Relaxed structures from a DFT study of these cases:
- the reaction Zr* + CO(g) → Zr(CO)* at a top Zr atom (originally bonded to 6 F) on β-ZrF4(-111)
- the reaction Zr(CO)* + 4 F* → Zr vacancy + ZrF4(CO)(g) at a top Zr atom (originally bonded to 6 F) on β-ZrF4(-111)
- the reaction Zr* + 4 F* → Zr vacancy + ZrF4(g) at a top Zr atom (originally bonded to 6 F) on β-ZrF4(-111)
- the reaction Zr* + 4 F* + CO(g) → Zr vacancy + ZrF4(CO)(g) at a top Zr atom (originally bonded to 6 F) on β-ZrF4(-111)
- the etch reaction ZrF4(s) + CO(g) → ZrF4(CO)(g) of bulk ZrF4 (C2/c)
- a top Zr atom (originally bonded to 6 F) carrying 1 CO on β-ZrF4(-111)

They can include metastable forms and reference structures, such as a clean host or a free molecule. Learned potentials proposed many of the starting structures, and made any amorphous part.

A slab (CF108OZr27), relaxed in r2SCAN+rVV10 with the first 40 atoms held:
137
Lattice="12.5928 0 0 -5.6259 14.2797 0 0 0 30" pbc="T T F"
F 6.562 5.092 6
F 6.148 13.282 6.018
F -0.37 8.184 6.238
F 1.135 10.67 6.421
F 6.27 8.835 6.526
F -0.159 4.394 6.559
F 0.443 13.901 6.705
F 3.51 0.959 6.776
F 0.489 1.557 6.794
F 4.364 11.042 6.801
F -3.847 11.376 6.829
F 8.179 2.036 6.931
F 2.119 6.652 6.933
F -2.265 6.295 7.135
F 5.268 2.695 7.272
Zr 12.093 0.12 7.498
Zr 0.02 9.569 7.461
F -1.667 10.677 7.642
F 10.385 1.208 7.726
Zr 5.885 4.556 7.659
F 4.163 5.598 7.713
Zr 5.387 9.849 7.846
Zr 4.942 0.502 7.925
Zr -1.109 5.087 8.024
F 9.955 3.728 8.215
F 3.912 8.376 8.154
F -2.123 13.208 8.306
F -4.617 13.315 8.34
F 6.993 10.913 8.529
F 7.528 3.866 8.616
F 1.436 8.527 8.563
Zr -3.421 11.593 8.655
F 5.202 13.104 8.728
Zr 8.681 2.07 8.759
F 0.542 6.084 8.799
Zr 2.582 6.747 8.757
F -1.248 8.412 8.835
F 6.688 1.378 8.873
F 6.454 6.139 8.859
F 0.396 10.797 9.154
F 6.271 8.593 9.337
F -0.286 3.623 9.379
F -3.405 9.607 9.402
F 8.809 0.094 9.463
F -0.161 0.963 9.475
F 4.4 10.834 9.535
F 0.057 13.406 9.45
F 4.022 1.571 9.553
F 5.017 3.992 9.565
F 2.645 4.788 9.666
F -1.966 6.076 9.755
F 4.329 6.814 10.075
F 8.29 7.272 10.14
F 10.355 2.156 10.163
F -1.765 11.545 10.17
F 2.149 12.139 10.18
F 1.714 2.524 10.417
Zr -2.416 7.992 10.42
Zr 4.074 12.694 10.384
F -4.274 12.044 10.623
Zr 6.242 7.14 10.725
F 7.939 2.635 10.808
Zr 3.62 3.173 10.758
F 1.869 7.258 10.813
Zr 0.134 11.917 10.83
Zr -0.327 2.314 10.972
F -0.484 7.882 11.146
F 5.958 12.757 11.119
F 6.796 5.167 11.228
F 0.785 9.946 11.441
F 5.59 2.82 11.638
F 5.648 8.987 11.606
F -0.84 4.259 11.722
F -2.53 9.37 11.837
F -0.471 13.798 11.82
F 0.279 0.472 11.866
F 3.744 14.073 11.897
F 4.012 11.327 11.992
F 9.227 4.311 12.121
F 3.506 4.628 12.131
F -2.537 6.712 12.132
F 3.471 1.704 12.166
F 3.119 8.943 12.191
F -3.1 13.625 12.307
F 5.037 6.666 12.43
F 7.462 7.396 12.409
F 10.838 1.949 12.494
Zr 7.286 3.622 12.485
Zr 1.075 8.187 12.493
F -1.017 11.449 12.529
F 1.44 12.132 12.488
Zr 7.556 12.774 12.514
F 0.881 2.727 12.716
F -3.763 11.2 13.112
F 6.297 11.159 13.131
F -0.121 6.528 13.197
Zr -1.764 5.146 13.331
Zr 4.728 9.734 13.27
F 8.154 2.006 13.411
F 2.34 6.723 13.397
Zr 4.131 0.056 13.498
F -0.717 8.906 13.558
F 5.577 13.576 13.598
F 5.538 4.218 13.656
F 7.773 5.184 13.835
Zr 9.902 0.739 13.882
F 1.595 9.684 13.937
Zr 4.051 5.697 14.033
Zr -2.1 10.4 14.003
F 9.119 8.759 14.12
F 5.183 1.517 14.153
F 6.468 8.901 14.225
F -4.708 13.338 14.312
F 2.895 13.492 14.267
F 10.063 3.708 14.387
F 2.72 3.969 14.373
F -0.128 4.331 14.391
F 4.094 8.221 14.378
F 0.273 13.392 14.352
F 2.579 1.197 14.495
Zr 7.779 7.236 14.505
F 3.65 10.982 14.492
F -2.124 12.684 14.485
F 9.789 6.372 14.633
Zr 1.603 11.785 14.55
F -0.632 1.627 14.658
Zr 1.113 2.654 14.81
F 5.884 6.438 14.831
F -0.241 10.984 14.946
F 9.643 1.082 15.711
F 3.577 5.889 15.836
F -2.597 10.411 15.816
F 7.886 7.451 16.363
F 1.897 11.964 16.396
F 1.151 3.432 16.531
C 0.943 0.713 16.581
O -4.862 14.185 17.335

A slab (CF108OZr27), relaxed in r2SCAN+rVV10 with the first 40 atoms held:
137
Lattice="12.5928 0 0 -5.6259 14.2797 0 0 0 30" pbc="T T F"
F 6.562 5.092 6
F 6.148 13.282 6.018
F -0.37 8.184 6.238
F 1.135 10.67 6.421
F 6.27 8.835 6.526
F -0.159 4.394 6.559
F 0.443 13.901 6.705
F 3.51 0.959 6.776
F 0.489 1.557 6.794
F 4.364 11.042 6.801
F -3.847 11.376 6.829
F 8.179 2.036 6.931
F 2.119 6.652 6.933
F -2.265 6.295 7.135
F 5.268 2.695 7.272
Zr 12.093 0.12 7.498
Zr 0.02 9.569 7.461
F -1.667 10.677 7.642
F 10.385 1.208 7.726
Zr 5.885 4.556 7.659
F 4.163 5.598 7.713
Zr 5.387 9.849 7.846
Zr 4.942 0.502 7.925
Zr -1.109 5.087 8.024
F 9.955 3.728 8.215
F 3.912 8.376 8.154
F -2.123 13.208 8.306
F -4.617 13.315 8.34
F 6.993 10.913 8.529
F 7.528 3.866 8.616
F 1.436 8.527 8.563
Zr -3.421 11.593 8.655
F 5.202 13.104 8.728
Zr 8.681 2.07 8.759
F 0.542 6.084 8.799
Zr 2.582 6.747 8.757
F -1.248 8.412 8.835
F 6.688 1.378 8.873
F 6.454 6.139 8.859
F 0.396 10.797 9.154
F 6.271 8.592 9.338
F -0.287 3.623 9.379
F -3.405 9.607 9.402
F 8.809 0.094 9.463
F -0.161 0.964 9.475
F 4.4 10.834 9.534
F 0.057 13.406 9.451
F 4.021 1.571 9.552
F 5.017 3.992 9.564
F 2.645 4.787 9.666
F -1.966 6.076 9.755
F 4.329 6.813 10.075
F 8.289 7.272 10.141
F 10.355 2.155 10.163
F -1.765 11.544 10.17
F 2.149 12.139 10.18
F 1.714 2.524 10.418
Zr -2.416 7.992 10.42
Zr 4.074 12.695 10.384
F -4.274 12.044 10.622
Zr 6.241 7.14 10.725
F 7.939 2.635 10.807
Zr 3.62 3.173 10.757
F 1.868 7.258 10.813
Zr 0.133 11.917 10.83
Zr -0.327 2.314 10.972
F -0.483 7.882 11.146
F 5.959 12.757 11.118
F 6.794 5.167 11.229
F 0.785 9.946 11.441
F 5.59 2.82 11.637
F 5.648 8.987 11.607
F -0.841 4.259 11.722
F -2.531 9.371 11.837
F -0.472 13.797 11.82
F 0.28 0.472 11.866
F 3.745 14.074 11.896
F 4.011 11.328 11.991
F 9.226 4.312 12.121
F 3.505 4.627 12.132
F -2.536 6.712 12.132
F 3.472 1.703 12.165
F 3.12 8.943 12.191
F -3.1 13.624 12.307
F 5.035 6.666 12.431
F 7.462 7.395 12.41
F 10.839 1.949 12.495
Zr 7.286 3.622 12.485
Zr 1.075 8.187 12.493
F -1.017 11.448 12.53
F 1.44 12.132 12.487
Zr 7.557 12.774 12.513
F 0.88 2.728 12.716
F -3.762 11.2 13.111
F 6.298 11.159 13.13
F -0.12 6.528 13.196
Zr -1.764 5.147 13.332
Zr 4.728 9.735 13.27
F 8.155 2.006 13.411
F 2.342 6.724 13.398
Zr 4.131 0.055 13.498
F -0.717 8.906 13.559
F 5.576 13.575 13.598
F 5.538 4.216 13.657
F 7.772 5.184 13.835
Zr 9.903 0.74 13.884
F 1.595 9.685 13.937
Zr 4.051 5.694 14.033
Zr -2.101 10.4 14.004
F 9.119 8.758 14.12
F 5.182 1.517 14.154
F 6.469 8.9 14.225
F -4.707 13.339 14.311
F 2.894 13.494 14.265
F 10.062 3.707 14.385
F 2.72 3.969 14.374
F -0.129 4.332 14.39
F 4.093 8.229 14.382
F 0.272 13.392 14.352
F 2.579 1.199 14.489
Zr 7.778 7.236 14.506
F 3.649 10.985 14.491
F -2.124 12.683 14.486
F 9.788 6.372 14.633
Zr 1.603 11.786 14.55
F -0.633 1.626 14.661
Zr 1.11 2.654 14.811
F 5.881 6.438 14.831
F -0.241 10.984 14.946
F 9.641 1.081 15.712
F 3.574 5.891 15.836
F -2.602 10.413 15.816
F 7.885 7.451 16.364
F 1.896 11.97 16.396
F 1.148 3.433 16.531
C 0.978 0.706 16.575
O -4.774 14.166 17.327

A slab (CF108OZr27), relaxed in r2SCAN+rVV10 with the first 40 atoms held:
137
Lattice="12.5928 0 0 -5.6259 14.2797 0 0 0 30" pbc="T T F"
F 6.562 5.092 6
F 6.148 13.282 6.018
F -0.37 8.184 6.238
F 1.135 10.67 6.421
F 6.27 8.835 6.526
F -0.159 4.394 6.559
F 0.443 13.901 6.705
F 3.51 0.959 6.776
F 0.489 1.557 6.794
F 4.364 11.042 6.801
F -3.847 11.376 6.829
F 8.179 2.036 6.931
F 2.119 6.652 6.933
F -2.265 6.295 7.135
F 5.268 2.695 7.272
Zr 12.093 0.12 7.498
Zr 0.02 9.569 7.461
F -1.667 10.677 7.642
F 10.385 1.208 7.726
Zr 5.885 4.556 7.659
F 4.163 5.598 7.713
Zr 5.387 9.849 7.846
Zr 4.942 0.502 7.925
Zr -1.109 5.087 8.024
F 9.955 3.728 8.215
F 3.912 8.376 8.154
F -2.123 13.208 8.306
F -4.617 13.315 8.34
F 6.993 10.913 8.529
F 7.528 3.866 8.616
F 1.436 8.527 8.563
Zr -3.421 11.593 8.655
F 5.202 13.104 8.728
Zr 8.681 2.07 8.759
F 0.542 6.084 8.799
Zr 2.582 6.747 8.757
F -1.248 8.412 8.835
F 6.688 1.378 8.873
F 6.454 6.139 8.859
F 0.396 10.797 9.154
F -0.287 3.659 9.403
F 6.183 8.538 9.413
F -3.439 9.612 9.362
F 8.825 0.103 9.526
F -0.191 1.007 9.465
F 4.385 10.82 9.544
F 0.043 13.432 9.472
F 4.049 1.629 9.613
F 4.988 4.013 9.555
F 2.604 4.778 9.639
F -1.991 6.137 9.754
F 4.31 6.74 10.085
F -1.782 11.523 10.148
F 10.328 2.182 10.203
F 8.244 7.314 10.232
F 2.146 12.166 10.169
Zr -2.464 8.052 10.408
Zr 4.071 12.679 10.353
F 1.696 2.495 10.484
F -4.213 11.978 10.644
F 7.926 2.494 10.758
Zr 3.564 3.278 10.802
Zr 6.246 6.941 10.8
F 1.828 7.281 10.794
Zr 0.12 11.934 10.845
Zr -0.364 2.368 11.004
F 6.039 12.632 10.961
F -0.561 8.13 11.122
F 7.092 5.097 11.371
F 0.887 10.023 11.404
F -1.002 4.238 11.738
F 5.533 8.722 11.68
F 0.174 0.405 11.827
F 5.349 3.459 11.856
F -2.723 9.407 11.879
F -0.63 13.65 11.869
F 4.066 13.97 11.941
F 3.995 11.357 12.011
F -2.587 6.8 12.127
F 3.048 4.603 12.226
F 3.077 8.985 12.159
F 3.548 1.766 12.275
Zr 7.559 12.719 12.339
F 5.006 6.268 12.396
Zr 1.035 8.251 12.443
F -1.021 11.28 12.481
F 1.439 12.19 12.488
F -3.293 13.696 12.505
F 10.908 1.905 12.584
Zr 7.268 3.156 12.591
F 7.349 7.381 12.579
F 0.802 2.732 12.737
F 9.215 4.101 12.746
F -0.07 6.402 12.745
F 6.387 10.964 12.764
F 6.068 1.487 13.049
Zr 4.701 9.754 13.197
F 8.543 1.676 13.392
Zr -1.78 5.386 13.384
F -3.845 11.354 13.386
F 2.152 6.929 13.525
Zr 4.268 0.285 13.632
F -0.733 8.851 13.575
F 6.025 13.261 13.691
Zr 10.201 0.541 13.942
F 1.575 9.753 13.906
Zr -2.081 10.412 14.032
Zr 3.828 5.786 14.116
F 4.202 8.082 14.186
F 7.068 4.01 14.256
F -3.423 8.751 14.257
F 3.184 13.305 14.293
F 2.252 1.164 14.431
F -0.817 3.849 14.375
F 4.453 4.002 14.383
F 8.923 5.99 14.37
F 6.379 9.141 14.403
F -1.981 12.795 14.369
F 0.458 13.467 14.392
F 1.885 4.501 14.523
F 3.689 10.865 14.548
F -0.47 1.215 14.632
Zr 1.639 11.805 14.558
Zr 7.586 7.465 14.679
Zr 1 2.725 14.84
F 5.92 6.335 14.775
F -0.246 11.018 14.921
F -1.299 6.34 14.954
F 4.644 1.167 15.258
F 9.771 1.082 15.685
F -2.604 10.577 15.829
F 3.475 6.137 15.933
F 1.923 11.907 16.409
C 2.979 2.92 16.48
F 7.763 7.677 16.537
F 0.327 2.821 16.607
O 3.697 3.093 17.321

A slab (CF108OZr27), relaxed in r2SCAN+rVV10 with the first 40 atoms held:
137
Lattice="12.5928 0 0 -5.6259 14.2797 0 0 0 30" pbc="T T F"
F 6.562 5.092 6
F 6.148 13.282 6.018
F -0.37 8.184 6.238
F 1.135 10.67 6.421
F 6.27 8.835 6.526
F -0.159 4.394 6.559
F 0.443 13.901 6.705
F 3.51 0.959 6.776
F 0.489 1.557 6.794
F 4.364 11.042 6.801
F -3.847 11.376 6.829
F 8.179 2.036 6.931
F 2.119 6.652 6.933
F -2.265 6.295 7.135
F 5.268 2.695 7.272
Zr 12.093 0.12 7.498
Zr 0.02 9.569 7.461
F -1.667 10.677 7.642
F 10.385 1.208 7.726
Zr 5.885 4.556 7.659
F 4.163 5.598 7.713
Zr 5.387 9.849 7.846
Zr 4.942 0.502 7.925
Zr -1.109 5.087 8.024
F 9.955 3.728 8.215
F 3.912 8.376 8.154
F -2.123 13.208 8.306
F -4.617 13.315 8.34
F 6.993 10.913 8.529
F 7.528 3.866 8.616
F 1.436 8.527 8.563
Zr -3.421 11.593 8.655
F 5.202 13.104 8.728
Zr 8.681 2.07 8.759
F 0.542 6.084 8.799
Zr 2.582 6.747 8.757
F -1.248 8.412 8.835
F 6.688 1.378 8.873
F 6.454 6.139 8.859
F 0.396 10.797 9.154
F -0.302 3.637 9.403
F 6.206 8.573 9.398
F -3.414 9.605 9.382
F 8.811 0.101 9.464
F -0.151 0.998 9.471
F 4.368 10.821 9.525
F 0.033 13.445 9.487
F 4.056 1.633 9.592
F 5.059 4.004 9.663
F 2.663 4.785 9.685
F -1.971 6.101 9.76
F 4.328 6.774 10.104
F 10.34 2.148 10.177
F 8.266 7.308 10.174
F -1.769 11.537 10.168
F 2.131 12.173 10.16
Zr -2.432 8.022 10.396
Zr 4.063 12.679 10.364
F 1.713 2.552 10.504
F -4.269 12.01 10.604
F 1.885 7.295 10.747
F 7.992 2.633 10.767
Zr 3.606 3.226 10.843
Zr 6.24 7.054 10.766
Zr 0.125 11.932 10.838
Zr -0.361 2.327 11.01
F -0.49 8.168 11.059
F 5.949 12.662 11.071
F 7.058 5.125 11.183
F 0.961 10.054 11.392
F 5.624 8.828 11.695
F -0.899 4.213 11.761
F 0.144 0.416 11.882
F -2.615 9.343 11.868
F -0.575 13.753 11.882
F 3.764 14.041 11.892
F 5.561 3.081 11.979
F 3.978 11.314 11.993
F -2.477 6.779 12.126
F 3.15 8.93 12.148
F 3.525 1.703 12.225
F 3.284 4.583 12.272
F -3.191 13.63 12.305
Zr 1.098 8.27 12.396
F 10.758 1.933 12.544
Zr 7.463 3.555 12.476
F 0.077 6.378 12.533
F 5.084 6.405 12.473
F 7.458 7.288 12.48
F -0.985 11.31 12.507
F 1.427 12.23 12.488
Zr 7.522 12.71 12.504
F 9.366 4.232 12.665
F 0.786 2.655 12.758
F 6.333 11.008 12.992
F -3.755 11.13 13.079
Zr 4.699 9.757 13.268
F 8.176 1.886 13.368
Zr -1.518 5.457 13.405
F 2.183 6.891 13.476
F -0.679 8.78 13.514
Zr 4.005 0.004 13.56
F 5.523 13.284 13.561
Zr 10.002 0.586 13.872
F 7.201 4.937 13.873
F 1.604 9.752 13.872
Zr -2.134 10.278 13.973
Zr 3.853 5.847 14.202
F 9.12 8.597 14.157
F 4.069 8.192 14.338
F 6.421 8.902 14.282
F -4.773 13.105 14.333
F 2.899 13.453 14.329
F 2.262 1.032 14.447
F -0.808 3.814 14.408
F 4.659 4.132 14.442
F -2.17 12.58 14.444
F 0.214 13.375 14.373
F 4.841 1.411 14.534
F 1.924 4.312 14.491
F 9.338 6.015 14.491
F 3.648 10.971 14.517
Zr 1.547 11.787 14.549
F 11.992 1.203 14.585
Zr 7.615 7.19 14.58
Zr 0.954 2.589 14.852
F -0.781 6.376 14.891
F -0.285 10.917 14.914
F 5.739 6.487 15.021
F 9.586 1.297 15.566
F -2.646 10.332 15.777
F 3.268 6.088 15.973
C 3.035 2.754 16.433
F 7.889 7.463 16.413
F 1.836 11.919 16.397
F 0.334 2.724 16.632
O 3.846 2.88 17.194
